Relaxed structures from a DFT study of interstitial O in amorphous InGaZnO4 (cooled at 3 K/ps)

They can include metastable forms and reference structures, such as a clean host or a free molecule. Learned potentials proposed many of the starting structures, and made any amorphous part.

A periodic cell (Ga24In24O97Zn24, charge -2), relaxed in HSE06:
169
Lattice="12.9457 0 0 0 12.9457 0 0 0 12.9457" pbc="T T T"
O 10.058 4.361 0.024
Zn 3.498 4.917 0.033
O 2.332 6.377 -0.001
O 5.405 1.109 0.095
O 5.256 7.955 0.127
In 11.082 8.45 0.121
Zn 1.102 2.449 0.254
O 8.202 12.89 0.418
O 12.431 6.638 0.524
Ga 4.587 12.407 0.623
In 2.29 10.28 0.789
O 9.527 7.412 0.859
Ga 9.835 0.538 1.038
O 5.112 4.364 0.955
Ga 12.051 4.826 0.999
Zn 12.363 11.4 0.98
Zn 7.207 1.571 1.22
O 12.283 9.471 1.403
O 7.62 9.964 1.438
In 4.297 2.417 1.514
Zn 5.752 9.282 1.511
O 4.315 10.723 1.55
Ga 9.479 3.664 1.657
In 6.442 5.769 1.671
In 1.216 6.854 1.901
O 1.206 11.628 1.946
O 10.979 12.378 1.882
O 3.744 0.447 2.023
Ga 8.613 8.522 1.966
O 0.88 1.955 2.083
O 0.641 4.88 2.168
O 2.202 8.694 2.171
O 9.213 1.883 2.275
O 8.009 4.512 2.303
O 7.083 7.602 2.399
Zn 1.903 0.434 2.526
O 11 4.299 2.454
O 6.079 2.047 2.691
Ga 1.243 3.429 3.075
O 3.129 3.451 3.084
O 3.032 6.297 3.083
Ga 11.87 9.074 3.126
O 9.935 9.048 3.236
O 12.736 7.502 3.443
O 4.893 8.839 3.544
Zn 4.494 10.821 3.547
Ga 3.236 8.073 3.568
O 5.701 5.63 3.685
Zn 11.068 12.058 3.723
Ga 3.968 4.919 3.831
Zn 1.104 11.221 3.881
Ga 5.851 0.854 4.016
O 12.264 10.575 4.099
O 5.906 11.98 4.095
Zn 9.288 1.691 4.294
Zn 11.392 4.366 4.345
In 7.802 4.711 4.3
In 6.479 7.652 4.395
O 1.304 0.212 4.534
O 0.145 3.341 4.593
O 8.445 6.632 4.696
O 2.896 10.91 4.738
Ga 9.307 9.615 4.882
O 11.037 0.699 5.01
O 7.531 1 5.024
O 4.314 1.274 4.965
O 9.531 3.548 5.018
O 9.446 11.48 4.975
O 2.294 7.983 5.11
O 7.486 9.432 5.086
Zn 7.366 11.763 5.339
In 0.341 7.08 5.378
O 11.361 5.944 5.528
In 0.131 1.563 5.588
O 3.889 4.422 5.629
O 6.691 4.021 5.784
In 2.999 12.79 5.852
Ga 9.749 6.78 5.985
Ga 3.883 2.656 6.132
O 10.063 8.59 6.182
In 2.015 9.631 6.343
Ga 10.365 12.434 6.331
Zn 6.945 2.21 6.427
O 5.971 7.328 6.375
O 0.142 8.782 6.519
O 2.269 1.887 6.692
In 5.447 5.344 6.812
Ga 9.445 3.873 6.896
O 0.886 5.767 6.903
In 7.006 9.076 7.148
O 11.478 11.232 7.082
O 1.729 11.556 7.147
O 7.473 11.255 7.186
O 9.069 5.638 7.296
O 5.229 2.355 7.388
O 11.185 3.638 7.414
Zn 12.015 5.388 7.477
O 4.291 12.66 7.609
O 9.86 0.534 7.719
O 12.793 1.141 7.657
O 8.286 2.737 7.742
In 11.487 9.167 7.746
O 2.987 8.534 7.792
In 2.174 6.636 8.201
O 3.946 5.62 8.299
O 11.362 7.091 8.276
Zn 5.974 11.655 8.279
Zn 11.083 1.974 8.394
In 12.891 12.015 8.368
O 5.616 9.741 8.511
O 6.451 4.937 8.615
O 8.199 8.228 8.557
In 1.57 1.858 8.726
Zn 2.957 11.78 8.698
Ga 4.916 1.291 8.892
Ga 4.173 8.889 9.13
Ga 7.287 3.349 9.166
In 8.204 6.18 9.195
O 0.082 10.125 9.273
O 10.293 9.733 9.414
In 9.329 12.474 9.424
O 1.513 12.748 9.646
O 3.374 1.796 9.671
Ga 4.991 5.869 9.817
O 1.301 3.511 9.932
O 1.353 7.415 9.869
O 5.572 12.72 9.868
O 6.085 2.319 10.029
Ga 8.583 9.314 9.993
O 3.333 10.362 9.957
O 11.381 12.48 10.018
Ga 11.221 7.006 10.067
O 8.508 4.233 10.22
O 11.328 2.602 10.252
O 6.509 6.829 10.253
O 4.082 7.526 10.328
Zn 1.536 9.33 10.272
O 8.129 11.13 10.33
O 8.581 1.113 10.486
O 12.278 5.58 10.566
O 9.536 6.845 10.715
Ga 12.642 3.809 10.781
Zn 3.196 3.197 10.916
In 11.63 10.491 10.87
Zn 4.615 11.359 11.016
O 4.581 4.659 11.171
O 12.016 8.269 11.23
In 6.752 0.79 11.438
Zn 11.813 0.909 11.355
In 9.435 2.821 11.48
Ga 1.502 12.542 11.527
O 7.78 8.922 11.626
In 0.695 6.809 11.693
O 0.696 1.165 11.855
Ga 6.618 7.55 11.9
Zn 6.271 4.096 12.142
O 0.225 11.32 12.126
Zn 3.541 7.829 12.184
O 1.978 8.976 12.171
O 3.083 11.981 12.339
Zn 9.142 5.995 12.436
O 10.226 10.339 12.437
O 5.93 11.573 12.37
O 7.576 2.744 12.611
O 12.863 3.858 12.604
In 8.053 10.88 12.562
O 10.605 1.522 12.696
O 7.195 5.91 12.674
O 2.944 3.032 12.866
